Relaxed structures: R-3m YOF(0001) on I41/a CaWO4(112)

4 cells of YOF(0001) on 1 of CaWO4(112), with [10-10] along [11-1]; the film is strained by +2.7% and −2.5% in the plane and +0.1% along its normal. The learned potential PET-MAD placed the film on the substrate, for up to three pairs of terminations. DFT then relaxed up to 6 Å on each side of the interface, with the rest of the substrate held and the rest of the film rigid, and the same atoms of each slab alone.

The interface (12 Ca, 24 F, 72 O, 12 W and 24 Y atoms), relaxed in r2SCAN+rVV10:
144
Lattice="6.732 0 0 0 7.3846 0 0 0 50.4" pbc="T T F"
O 0.196 5.688 6.63
O 3.907 5.942 7.553
O 1.712 0.399 7.762
O 4.315 1.527 7.939
W 3.347 0.044 8.334
W 0.002 5.483 8.316
Ca 6.627 1.698 8.503
Ca 3.489 3.776 8.462
O 5.79 3.942 8.508
O 1.61 5.08 9.026
O 6.029 6.965 9.122
O 2.004 2.258 9.696
O 3.331 7.13 10.122
O 5.972 2.203 10.676
O 3.791 4.058 10.765
O 6.373 5.136 11.199
W 2.013 1.849 11.439
Ca 2.003 5.554 11.422
Ca 5.35 7.351 11.439
W 5.383 3.684 11.484
O 1.012 0.387 11.684
O 3.624 1.552 12.155
O 1.362 3.298 12.259
O 4.035 5.851 12.796
O 5.352 3.38 13.239
O 1.303 5.915 13.764
O 5.765 0.312 13.869
O 1.646 1.469 14.286
W 0.657 0 14.561
Ca 4.023 1.846 14.561
Ca 0.657 3.692 14.561
W 4.023 5.538 14.561
O 3.034 4.069 14.836
O 5.646 5.226 15.253
O 3.376 7.008 15.358
O 6.06 2.158 15.884
O 0.645 7.072 16.326
O 3.328 2.223 16.851
O 1.058 4.004 16.956
O 3.671 5.162 17.373
Ca 2.682 0 17.649
W 6.048 1.846 17.649
W 2.682 3.692 17.649
Ca 6.048 5.538 17.649
O 5.059 0.377 17.924
O 0.939 1.534 18.341
O 5.401 3.315 18.446
O 1.353 5.851 18.971
O 2.67 3.38 19.413
O 5.319 5.934 19.975
O 3.067 0.328 20.115
O 5.646 1.443 20.553
Ca 4.669 3.66 20.642
W 1.331 5.543 20.733
Ca 1.3 1.867 20.835
W 4.666 7.358 20.834
O 0.379 4.056 20.918
O 2.948 5.231 21.429
O 0.672 7 21.564
O 3.257 2.082 22.248
O 4.673 7.044 22.611
O 5.142 4.043 22.771
O 0.529 2.303 23.296
O 0.926 5.127 23.56
Ca 0.01 0.075 23.806
Ca 3.396 5.386 23.842
W 6.474 3.849 23.917
W 3.297 1.786 24.006
O 2.362 0.271 24.369
O 5.002 1.667 24.584
O 2.715 3.302 24.728
O 5.439 4.881 25.102
F 0.235 3.098 25.827
F 6.671 7.253 26.115
F 3.058 5.474 26.174
F 3.226 1.573 26.454
Y 5.504 1.639 27.239
Y 2.193 3.494 27.208
Y 5.495 5.391 27.261
Y 2.1 7.188 27.29
O 4.425 3.525 27.764
O 0.931 5.283 27.789
O 4.386 7.175 27.835
O 0.953 1.669 27.851
O 5.514 1.653 29.519
O 2.206 3.498 29.489
O 2.156 7.166 29.504
O 5.531 5.341 29.586
Y 1.016 1.656 30.073
Y 4.391 3.499 30.075
Y 1.012 5.318 30.077
Y 4.389 7.185 30.095
F 3.272 1.642 31.13
F 6.677 3.477 31.129
F 3.268 5.34 31.141
F 6.665 7.199 31.13
F 1.101 1.645 32.484
F 4.467 3.491 32.484
F 1.101 5.337 32.484
F 4.467 7.184 32.484
Y 3.347 1.645 33.535
Y 6.713 3.491 33.535
Y 3.347 5.338 33.535
Y 6.713 7.184 33.535
O 5.562 1.645 34.092
O 2.196 3.491 34.092
O 5.562 5.337 34.092
O 2.196 7.183 34.092
O 3.353 1.645 35.81
O 6.718 3.491 35.81
O 3.353 5.337 35.81
O 6.718 7.184 35.81
Y 5.57 1.646 36.366
Y 2.204 3.492 36.366
Y 5.57 5.338 36.366
Y 2.204 7.184 36.366
F 1.082 1.644 37.417
F 4.448 3.49 37.417
F 1.082 5.337 37.417
F 4.448 7.183 37.417
F 5.589 1.645 38.769
F 2.223 3.491 38.769
F 5.589 5.337 38.769
F 2.223 7.184 38.769
Y 1.13 1.645 39.832
Y 4.496 3.491 39.832
Y 1.13 5.337 39.832
Y 4.496 7.183 39.832
O 3.345 1.644 40.394
O 6.711 3.49 40.394
O 3.345 5.336 40.394
O 6.711 7.182 40.394
O 1.163 1.644 42.079
O 4.529 3.49 42.079
O 1.163 5.336 42.079
O 4.529 7.182 42.079
Y 3.367 1.644 42.648
Y 0.001 3.49 42.648
Y 3.367 5.336 42.648
Y 0.001 7.183 42.648
F 5.676 1.643 43.717
F 2.31 3.49 43.717
F 5.676 5.336 43.717
F 2.31 7.182 43.717

The strained slab of R-3m YOF(0001) alone (24 F, 24 O and 24 Y atoms), relaxed in r2SCAN+rVV10:
72
Lattice="6.732 0 0 0 7.3846 0 0 0 30.72" pbc="T T F"
F 3.183 1.645 6.608
F 6.551 3.49 6.608
F 3.186 5.337 6.608
F 6.552 7.183 6.608
Y 5.497 1.644 7.678
Y 2.13 3.49 7.678
Y 5.496 5.336 7.678
Y 2.13 7.183 7.678
O 0.968 1.644 8.242
O 4.335 3.49 8.241
O 0.968 5.336 8.241
O 4.335 7.183 8.24
O 5.518 1.644 9.927
O 2.152 3.49 9.927
O 5.518 5.336 9.927
O 2.152 7.182 9.927
Y 1.001 1.644 10.489
Y 4.367 3.49 10.489
Y 1.001 5.336 10.489
Y 4.367 7.183 10.489
F 3.269 1.644 11.542
F 6.635 3.49 11.542
F 3.269 5.336 11.542
F 6.635 7.182 11.542
F 1.08 1.643 12.903
F 4.446 3.49 12.903
F 1.08 5.336 12.903
F 4.446 7.182 12.903
Y 3.326 1.644 13.955
Y 6.692 3.49 13.955
Y 3.326 5.336 13.955
Y 6.692 7.182 13.955
O 5.541 1.643 14.511
O 2.175 3.489 14.511
O 5.541 5.335 14.511
O 2.175 7.181 14.511
O 3.332 1.643 16.23
O 6.698 3.49 16.23
O 3.332 5.336 16.23
O 6.698 7.182 16.23
Y 5.549 1.644 16.786
Y 2.183 3.49 16.786
Y 5.549 5.336 16.786
Y 2.183 7.182 16.786
F 1.061 1.643 17.837
F 4.427 3.489 17.837
F 1.061 5.335 17.837
F 4.427 7.181 17.837
F 5.568 1.643 19.188
F 2.202 3.49 19.188
F 5.568 5.336 19.188
F 2.202 7.182 19.188
Y 1.11 1.643 20.252
Y 4.476 3.489 20.252
Y 1.11 5.335 20.252
Y 4.476 7.182 20.252
O 3.324 1.642 20.813
O 6.69 3.488 20.813
O 3.324 5.335 20.813
O 6.69 7.181 20.813
O 1.142 1.642 22.499
O 4.508 3.488 22.499
O 1.142 5.334 22.499
O 4.508 7.18 22.499
Y 3.346 1.642 23.068
Y 6.713 3.489 23.068
Y 3.346 5.335 23.068
Y 6.713 7.181 23.068
F 5.655 1.642 24.137
F 2.289 3.488 24.137
F 5.655 5.334 24.137
F 2.289 7.18 24.137
